Relaxed structures: amorphous Ta56Ni26Hf18

A learned potential made each cell by melting and quenching, and DFT then relaxed it at 0 K.

A cell of the glass, with its volume free (18 Hf, 26 Ni and 56 Ta atoms), relaxed in r2SCAN:
100
Lattice="11.9422 0 0 0 11.9422 0 0 0 11.9422" pbc="T T T"
Ta 10.524 7.059 0.138
Ta 6.395 9.181 0.134
Ta 0.159 9.822 0.239
Ta 3.589 1.263 0.3
Ta 2.93 5.926 0.274
Ta 9.224 9.543 0.484
Hf 10.739 2.564 0.671
Ni 7.935 2.918 0.795
Ta 8.167 0.259 0.872
Ta 5.284 11.393 1.005
Ta 7.81 6.998 1.102
Ta 6.221 4.899 1.733
Ta 1.334 7.768 1.765
Ta 3.662 3.669 1.947
Ta 2.238 10.83 1.874
Ta 11.13 0.01 2.057
Ta 1.451 1.774 2.096
Ta 6.07 1.98 2.058
Ta 0.804 4.507 2.13
Ta 4.794 7.433 2.071
Hf 9.425 4.784 2.223
Ni 7.258 9.014 2.647
Ta 9.773 7.922 2.719
Ni 4.637 9.779 2.702
Ni 9.174 10.652 2.904
Ni 11.539 6.374 3.037
Ta 8.75 1.759 3.18
Ta 3.899 0.803 3.32
Ni 2.364 6.008 3.369
Ta 11.829 9.702 3.45
Hf 6.774 11.323 3.631
Ni 7.232 3.847 3.698
Ni 7.393 6.618 3.705
Ta 11.349 2.52 3.862
Ni 4.865 3.07 4.276
Hf 4.759 5.569 4.31
Hf 2.741 8.562 4.321
Ta 1.238 0.05 4.367
Ta 2.243 3.136 4.385
Ni 0.262 4.896 4.796
Hf 5.84 8.49 4.785
Ta 10.206 0.029 4.909
Ni 4.069 10.795 4.905
Ni 9.128 3.408 4.998
Hf 8.944 9.107 5.1
Hf 9.537 5.854 5.152
Ta 11.941 7.621 5.173
Hf 6.308 1.655 5.617
Ta 2.229 5.919 6.017
Ni 7.973 11.601 6.077
Ta 6.987 4.512 6.162
Ta 3.245 1.216 6.279
Ni 10.946 3.515 6.529
Ta 11.356 10.082 6.635
Ta 2.167 10.491 6.647
Ni 3.88 8.784 6.782
Ta 0.343 0.924 6.897
Ta 4.211 3.827 6.94
Ta 7.414 7.198 6.949
Hf 9.028 2.031 7.003
Ta 1.385 3.427 6.95
Ta 4.676 6.557 6.985
Hf 5.39 10.851 7.049
Ni 11.733 5.724 7.107
Ta 10.088 7.642 7.472
Ta 8.138 9.704 7.821
Hf 1.112 8.033 7.892
Ni 4.86 1.264 8.097
Hf 9.307 4.799 8.316
Ni 7.22 0.412 8.362
Ta 9.949 11.816 8.394
Hf 6.626 2.893 8.548
Ni 2.958 11.763 8.534
Ta 6.388 5.649 8.933
Ni 3.139 9.413 9.117
Ta 2.579 2.093 9.161
Ta 5.667 8.56 9.208
Ni 3.768 4.454 9.325
Hf 1.117 5.123 9.294
Ta 0.687 10.985 9.26
Hf 11.479 2.346 9.355
Ta 3.469 6.89 9.463
Ni 10.935 6.584 9.615
Ta 10.509 9.259 9.767
Ta 8.232 7.619 10.1
Hf 4.989 11.402 10.053
Ta 8.693 1.98 10.302
Ta 7.912 10.794 10.31
Ni 10.466 4.352 10.716
Ta 1.141 7.787 10.734
Ni 2.651 10.947 11.031
Ni 6.404 1.276 11.125
Ta 10.4 11.894 11.138
Hf 5.151 3.541 11.208
Ta 8.085 4.883 11.208
Ta 5.623 6.564 11.382
Ta 0.955 0.71 11.592
Ta 1.873 3.34 11.608
Ni 0.316 5.399 11.777
Ta 3.598 8.795 11.766

A cell of the glass, with its volume free (18 Hf, 26 Ni and 56 Ta atoms), relaxed in r2SCAN:
100
Lattice="11.9243 0 0 0 11.9243 0 0 0 11.9243" pbc="T T T"
Ta 6.129 11.519 0.087
Ta 4.552 3.802 0.312
Hf 0.4 6.203 0.444
Ta 8.816 9.252 0.518
Ta 9.14 2.604 0.931
Ni 4.877 6.294 0.998
Ta 9.391 6.618 0.996
Ni 2.661 5.067 1.177
Ta 2.746 7.658 1.249
Ni 0.283 3.581 1.296
Hf 6.986 4.846 1.433
Ta 5.512 9.08 1.42
Ta 1.42 11.447 1.373
Ta 0.261 8.862 1.641
Ta 6.381 1.848 1.891
Ta 10.523 11.229 1.932
Ni 10.135 4.593 1.971
Hf 2.572 2.194 2.162
Ta 7.56 10.831 2.644
Ta 4.603 11.762 2.565
Ta 7.274 7.603 2.701
Ni 8.876 1.057 2.798
Hf 11.611 1.791 3.12
Ni 11.418 6.574 3.069
Ta 9.861 8.802 3.146
Ta 4.609 4 3.251
Hf 1.395 4.792 3.301
Ta 3.048 9.69 3.267
Ta 4.431 7.018 3.443
Ta 8.224 3.519 3.523
Ni 2.18 0.359 3.96
Ni 6.509 5.271 4.106
Ta 0.378 10.599 4.057
Ni 10.832 4.212 4.202
Ta 9.183 6.216 4.169
Ta 1.56 7.625 4.188
Ni 4.556 1.677 4.341
Ta 5.812 9.524 4.358
Ta 9.655 11.352 4.724
Ta 7.106 1.232 4.758
Ni 9.681 2.03 4.877
Ni 8.259 8.812 5.04
Hf 2.256 2.523 5.317
Ni 11.876 0.905 5.449
Hf 3.252 5.54 5.602
Ta 11.172 8.448 5.676
Ni 7.374 11.01 5.796
Hf 3.928 11.471 5.771
Ta 0.06 5.776 5.863
Hf 6.493 6.988 5.929
Ta 3.864 8.442 5.946
Hf 5.544 3.613 6.087
Ta 8.53 4.123 6.083
Ni 1.607 9.685 6.191
Ta 11.522 3.21 6.397
Ni 11.185 10.794 6.623
Ni 6.023 0.759 6.953
Ta 9.501 6.714 7.04
Ni 3.91 1.86 7.142
Ta 9.682 1.207 7.228
Hf 1.332 0.102 7.379
Hf 8.96 9.668 7.411
Ta 5.833 9.903 7.393
Ta 1.891 7.35 7.534
Ni 4.34 5.423 7.799
Ta 1.974 4.098 7.926
Ta 7.266 2.597 8.16
Ta 7.051 5.419 8.343
Ta 9.821 4.224 8.445
Ni 7.415 7.935 8.572
Ta 11.827 9.171 8.572
Ta 3.134 9.715 8.588
Ta 4.846 7.527 8.687
Ta 7.64 11.84 9.01
Ta 4.615 0.104 9.135
Ni 2.55 1.772 9.085
Ta 0.033 2.221 9.059
Hf 0.118 6.051 9.156
Hf 4.595 3.343 9.259
Ta 10.669 11.55 9.341
Ta 9.358 6.857 9.873
Ta 9.336 1.996 10.048
Ni 9.1 9.539 9.984
Ta 6.311 9.654 10.092
Ta 1.525 11.561 10.212
Ta 2.831 5.976 10.296
Ni 5.322 5.489 10.51
Ta 7.942 4.448 10.677
Ta 1.459 8.535 10.733
Ta 6.633 2.058 10.989
Hf 1.766 3.469 11.095
Ta 10.772 4.19 11.075
Ni 4.343 7.946 11.055
Ni 10.968 8.155 11.14
Hf 6.91 7.188 11.373
Ni 11.385 10.446 11.495
Hf 3.681 1.231 11.62
Hf 3.612 10.291 11.717
Ta 11.606 1.31 11.832
Ta 8.816 11.905 11.796

A cell of the glass, with its volume free (18 Hf, 26 Ni and 56 Ta atoms), relaxed in r2SCAN:
100
Lattice="11.9381 0 0 0 11.9381 0 0 0 11.9381" pbc="T T T"
Ta 9.975 10.365 0.291
Ni 2.353 5.118 0.44
Ta 6.82 2.012 0.673
Ni 2.513 7.521 0.666
Ni 3.074 0.558 0.827
Ta 5.284 10.699 0.906
Ta 9.635 1.312 0.952
Hf 4.874 5.945 0.981
Ta 3.947 3.183 1.11
Ta 0.354 0.315 1.301
Ta 9.871 7.239 1.343
Hf 0.198 3.793 1.375
Ta 8.911 3.999 1.486
Ta 6.878 8.103 1.769
Hf 7.709 11.272 1.891
Hf 0.256 9.338 2.08
Ta 3.93 8.263 2.44
Ni 7.631 5.847 2.492
Hf 1.074 6.521 2.504
Ni 9.111 9.203 2.559
Ta 3.054 10.848 2.639
Ta 5.29 1.004 2.844
Ta 6.103 3.784 2.834
Ta 2.222 1.786 2.939
Ni 3.283 4.934 2.851
Ta 10.195 11.379 3.241
Ta 8.207 1.839 3.326
Ta 11.193 2.031 3.509
Ta 10.488 5.132 3.505
Ta 5.729 9.805 3.676
Ni 10.896 7.966 3.774
Hf 5.64 6.543 4.148
Ni 1.486 8.532 4.209
Ta 0.968 11.391 4.172
Ta 1.069 4.172 4.262
Hf 8.457 7.385 4.465
Ta 3.837 3.165 4.707
Ta 8.125 4.312 4.775
Ni 9.15 9.679 4.898
Ta 7.363 11.544 4.915
Ta 3.878 0.195 5.077
Hf 3.014 6.229 5.184
Ta 3.523 9.21 5.256
Ta 0.247 6.56 5.498
Hf 6.222 2.16 5.572
Ta 1.532 1.784 5.688
Ni 8.863 1.505 5.819
Ta 11.534 9.405 5.817
Ta 11.091 0.231 6.127
Ta 10.926 3.117 6.109
Ta 9.907 5.646 6.496
Ta 6.68 9.228 6.527
Ni 5.079 7.282 6.561
Ni 7.446 6.341 6.788
Ni 9.152 10.938 6.865
Hf 5.415 4.662 7.006
Ni 4.825 10.99 7.038
Ta 1.868 11.09 7.01
Ta 1.8 8.009 7.201
Hf 1.66 4.476 7.34
Ta 9.366 8.269 7.423
Ta 8.23 3.612 7.508
Ta 6.945 0.291 7.57
Hf 3.891 1.676 7.787
Ni 3.59 6.051 8.083
Ta 0.499 1.515 8.225
Hf 4.18 8.841 8.382
Ta 9.555 1.346 8.585
Ta 10.836 4.01 8.702
Ta 11.697 6.896 8.715
Hf 11.43 10.233 8.731
Ni 8.993 5.891 8.995
Ta 6.978 7.665 8.964
Ni 3.225 11.32 9.104
Ni 6.822 4.93 9.212
Hf 8.437 10.301 9.173
Ta 6.403 2.33 9.263
Ni 1.686 9.299 9.397
Ni 2.158 2.572 9.59
Hf 5.585 10.89 9.832
Ta 4.069 4.04 9.911
Ni 5.204 6.277 10.105
Hf 2.726 6.943 10.235
Ta 1.054 4.676 10.341
Ta 9.628 8.057 10.378
Ni 10.782 0.07 10.503
Ta 8.544 3.44 10.517
Ta 1.502 0.305 10.56
Ta 7.951 0.335 10.894
Ta 4.419 1.325 10.947
Ta 11.278 2.417 10.909
Ta 10.43 5.405 11.224
Ni 0.251 10.172 11.317
Ta 5.233 8.323 11.375
Ni 6.067 4.132 11.488
Ta 7.619 6.231 11.537
Ta 0.195 7.688 11.526
Ni 7.6 9.368 11.499
Hf 2.777 9.915 11.655
Ni 1.892 2.519 11.922

A cell of the glass, with its volume free (18 Hf, 26 Ni and 56 Ta atoms), relaxed in r2SCAN:
100
Lattice="11.9269 0 0 0 11.9269 0 0 0 11.9269" pbc="T T T"
Ni 0.581 8.022 0.243
Ni 9.676 0.617 0.468
Ta 10.416 4.903 0.516
Ta 0.108 0.392 0.624
Ta 6.306 3.401 0.741
Hf 3.072 8.687 0.666
Ta 3.151 11.779 0.686
Ta 6.844 0.767 0.929
Ta 1.93 2.563 0.979
Ni 3.683 4.284 1.067
Ta 1.164 5.48 1.168
Hf 5.443 6.265 1.17
Ni 8.075 7.226 1.387
Ta 8.571 10.371 1.359
Ni 1.11 10.135 1.461
Ni 8.711 2.463 1.789
Ta 11.148 2.806 2.042
Hf 10.492 7.539 2.007
Ta 6.312 8.943 2.013
Ni 5.023 11.187 2.317
Hf 8.184 4.828 2.548
Hf 4.113 1.639 2.75
Ni 4.119 8.161 2.949
Ta 11.225 10.139 3.068
Ta 9.618 0.449 3.218
Ta 5.232 4.333 3.21
Ta 3.077 6.035 3.204
Ta 1.247 7.966 3.197
Hf 0.712 0.847 3.44
Ni 7.113 11.252 3.432
Hf 2.941 10.507 3.524
Ta 11.569 5.19 3.567
Hf 7.008 2.05 3.721
Ta 2.175 3.583 3.83
Hf 8.462 9.017 3.947
Hf 6.197 7.037 4.166
Ni 9.143 6.305 4.252
Ni 5.347 9.699 4.313
Ta 9.543 2.829 4.767
Ta 11.107 7.785 5.036
Ta 5.287 0.098 5.277
Ta 4.665 2.726 5.414
Ni 10.067 10.169 5.364
Hf 7.204 4.677 5.535
Ni 4.086 5.293 5.483
Ta 3.52 7.927 5.502
Ta 1.017 9.994 5.48
Ta 2.248 0.936 5.687
Ta 0.092 3.131 5.703
Ta 1.37 5.98 5.68
Hf 8.203 11.757 5.823
Ta 10.181 5.229 6.281
Hf 11.066 0.338 6.403
Ta 8.566 7.547 6.542
Hf 6.288 9.252 6.514
Ni 5.716 6.58 6.677
Ta 3.555 10.509 6.694
Ta 2.572 3.702 6.903
Ta 6.982 2.208 6.971
Ni 11.122 9.497 7.35
Ni 11.525 7.041 7.474
Ta 1.728 8.345 7.67
Ta 5.173 4.184 7.849
Hf 3.903 1.382 8.142
Hf 9.991 2.704 8.126
Ni 4.405 8.384 8.142
Ta 1.309 11.182 8.099
Ta 6.229 11.649 8.072
Ta 0.877 1.931 8.246
Ta 0.382 4.701 8.24
Ni 8.598 0.646 8.42
Ta 7.837 4.738 8.438
Ta 8.831 9.851 8.4
Ta 3.26 6.171 8.452
Ta 6.814 7.266 8.768
Ta 9.613 7.11 9.039
Ni 6.254 9.67 9.388
Ta 11.779 8.907 9.621
Ta 10.971 0.174 9.743
Hf 3.563 10.29 9.729
Hf 6.443 2.307 9.893
Ni 10.11 4.782 9.854
Ta 2.582 3.737 9.988
Ni 2.323 8.02 10.123
Ni 5.015 0.308 10.511
Ta 2.018 0.936 10.476
Ta 5.152 4.899 10.509
Ta 0.542 6.117 10.457
Ta 8.08 11.525 10.608
Ta 5.005 7.716 10.708
Ta 11.826 2.963 10.816
Ni 1.252 10.419 11.011
Ta 7.953 8.558 11.125
Ta 8.969 2.697 11.196
Ta 7.778 5.553 11.159
Ni 3.025 6.088 11.39
Ni 10.176 7.154 11.398
Ni 4.226 2.21 11.669
Ta 10.538 9.847 11.678
Ta 5.665 10.307 11.818

A cell of the glass, with its volume free (18 Hf, 26 Ni and 56 Ta atoms), relaxed in r2SCAN:
100
Lattice="11.945 0 0 0 11.945 0 0 0 11.945" pbc="T T T"
Ni 5.362 0.507 0.059
Hf 0.84 1.442 0.085
Ta 10.337 6.038 0.137
Ni 3.242 2.537 0.233
Ta 8.336 8.101 0.211
Ta 3.14 11.544 0.4
Ni 0.681 8.778 0.707
Ta 9.977 10.791 0.779
Ta 8.781 3.608 1.179
Ni 7.084 5.392 1.232
Hf 4.279 4.764 1.465
Ta 0.562 10.93 1.807
Ta 1.386 6.638 1.943
Ta 3.069 9.017 1.916
Hf 5.736 7.546 2.025
Ta 11.492 4.51 2.054
Ta 10.659 8.235 2.107
Ta 10.637 1.567 2.217
Hf 4.394 1.714 2.321
Ni 2.097 3.599 2.3
Ta 5.346 10.696 2.28
Hf 7.764 0.89 2.418
Ni 1.616 1.342 2.47
Ni 6.529 3.305 2.469
Ta 7.986 9.428 2.56
Ta 8.668 6.475 2.836
Ta 10.042 10.895 3.522
Ta 2.801 11.334 3.536
Ni 3.866 6.853 3.653
Ni 4.289 3.73 3.82
Ta 9.08 3.735 3.904
Ta 6.296 5.241 3.938
Hf 0.869 8.99 4.119
Ni 5.134 0.174 4.288
Ta 2.194 5.093 4.271
Ta 0.196 0.281 4.411
Ta 0.035 3.063 4.357
Ta 11.335 5.986 4.383
Ta 6.468 2.124 4.772
Ta 6.793 7.844 4.833
Hf 4.18 9.296 4.826
Ta 9.658 8.465 4.87
Hf 7.352 10.896 4.909
Ta 2.577 1.89 4.997
Ta 9.366 1.363 5.268
Ta 8.723 5.953 5.653
Hf 4.409 3.71 6.308
Ni 6.39 5.241 6.337
Ta 1.683 11.159 6.276
Hf 4.359 6.81 6.438
Ta 1.485 7.016 6.367
Ta 10.255 11.025 6.444
Ta 10.412 3.896 6.491
Ni 11.864 9.007 6.48
Ta 4.454 11.783 6.639
Ta 1.326 4.302 6.809
Ni 10.996 6.721 6.786
Ta 0.123 1.502 6.975
Hf 7.594 3.15 7.248
Ta 5.96 9.399 7.167
Ni 2.753 1.782 7.451
Ta 7.379 11.899 7.46
Ta 2.953 9.319 7.654
Ni 5.353 1.759 7.817
Ta 9.623 8.555 7.99
Ni 9.223 5.438 8.05
Hf 7.141 6.745 8.161
Ta 9.567 1.383 8.33
Ni 3.55 3.761 8.524
Ni 4.957 5.589 8.647
Ni 0.517 8.014 8.625
Ta 11.924 10.541 8.576
Ni 11.014 3.3 8.792
Ta 2.49 6.18 8.992
Ta 2.149 0.032 9.203
Hf 11.446 5.765 9.211
Ta 4.671 8.017 9.351
Hf 1.435 3.004 9.48
Ni 5.96 3.667 9.488
Ta 4.807 10.922 9.506
Ta 7.073 1.242 9.734
Ta 7.25 9.218 9.667
Ta 9.431 10.933 9.74
Ni 11.556 0.987 9.797
Ta 4.13 1.777 10.036
Ni 8.951 6.945 10.043
Hf 8.527 4.096 10.117
Hf 2.178 9.302 10.5
Ta 10.901 8.643 10.668
Ni 3.935 4.492 10.785
Ni 0.873 6.978 11.002
Hf 6.144 6.1 11.054
Ni 0.245 10.956 11.165
Ta 11.027 3.498 11.336
Ta 9.249 1.328 11.565
Ta 3.352 6.99 11.797
Ta 5.089 9.236 11.803
Ta 6.256 2.834 11.861
Ta 1.547 4.626 11.904
Hf 7.302 11.002 11.901

A cell of the glass, with its volume free (18 Hf, 26 Ni and 56 Ta atoms), relaxed in r2SCAN:
100
Lattice="11.9311 0 0 0 11.9311 0 0 0 11.9311" pbc="T T T"
Ni 1.19 3.642 0.193
Ta 10.687 4.622 0.163
Ta 6.595 10.826 0.173
Ni 11.874 0.207 0.302
Ta 6.154 1.57 0.343
Ta 5.753 4.321 0.313
Ta 3.875 9.132 0.455
Ta 8.486 2.994 0.582
Hf 3.11 5.655 0.842
Ta 9.275 0.098 0.924
Ta 10.26 7.276 0.994
Ta 6.056 7.437 0.969
Ta 11.036 9.913 0.988
Ta 1.925 1.402 1.075
Ta 1.309 8.049 1.111
Ni 11.052 2.293 1.298
Ni 0.467 5.663 1.555
Ta 8.065 5.703 1.879
Ta 8.09 9.325 1.89
Ni 4.376 0.134 2.071
Ta 2.015 10.668 2.165
Hf 4.357 2.701 2.586
Ni 4.046 7.639 2.65
Ta 5.2 9.888 2.734
Ta 7.114 0.24 2.753
Ta 11.806 0.539 2.901
Hf 1.114 3.621 2.918
Ta 7.124 3.301 2.993
Ta 5.258 5.478 2.998
Hf 10.02 3.903 3.089
Ni 9.206 1.47 3.243
Ni 2.235 6.025 3.199
Ni 11.723 9.162 3.24
Ta 11.418 6.593 3.623
Ni 9.399 8.002 3.715
Ta 6.702 7.698 3.829
Ta 2.46 0.957 3.9
Hf 2.1 8.388 4.032
Hf 9.78 10.668 3.999
Ni 7.087 10.123 4.406
Ni 3.104 4.196 4.469
Ta 8.162 5.598 4.751
Ni 3.336 10.619 4.816
Ta 5.286 0.162 4.882
Ni 4.72 8.669 4.976
Ni 3.795 6.39 5.102
Ni 11.201 4.3 5.205
Hf 10.612 1.386 5.447
Ni 4.132 2.26 5.357
Ta 5.829 4.15 5.384
Ta 0.839 11.121 5.403
Ta 8.514 3.05 5.694
Ta 1.328 5.888 5.685
Hf 1.234 2.706 5.792
Ta 11.698 8.487 5.885
Ta 7.868 11.927 6.033
Ta 8.56 8.784 6.098
Ta 5.812 6.739 6.448
Ta 10.223 6.226 6.61
Hf 2.842 8.665 6.84
Ta 10.325 10.893 6.982
Hf 3.275 0.483 7.141
Hf 5.778 9.871 7.051
Ta 6.129 2.115 7.241
Hf 3.569 3.932 7.152
Ta 10.934 3.661 7.715
Ni 3.096 6.238 7.758
Ta 8.059 4.683 7.852
Ta 0.045 0.867 7.966
Hf 9.037 1.422 8.258
Ni 1.548 2.949 8.341
Ta 0.604 6.673 8.269
Ta 7.663 7.485 8.413
Ni 4.787 7.727 8.448
Ta 10.238 8.575 8.382
Ta 0.876 9.98 8.396
Ta 8.127 10.416 8.761
Ta 5.493 5.128 8.999
Ta 6.021 0.18 9.213
Ta 3.601 10.477 9.226
Ta 10.193 6.115 9.598
Ta 4.441 2.319 9.685
Ni 0.05 4.101 9.919
Ta 7.099 2.94 9.955
Ni 9.427 3.761 9.953
Hf 2.574 4.658 10.001
Hf 1.775 1.173 10.094
Hf 2.689 7.783 10.111
Ta 10.679 11.087 10.071
Hf 5.889 8.912 10.209
Ta 11.719 8.348 10.634
Ni 8.276 0.59 10.652
Ta 10.878 1.979 10.708
Hf 7.779 5.83 10.887
Ni 4.858 6.562 10.873
Ta 8.874 8.852 11.025
Ni 0.757 6.099 11.169
Ta 1.531 10.424 11.288
Ta 3.997 11.864 11.579
Ni 3.559 2.904 11.914
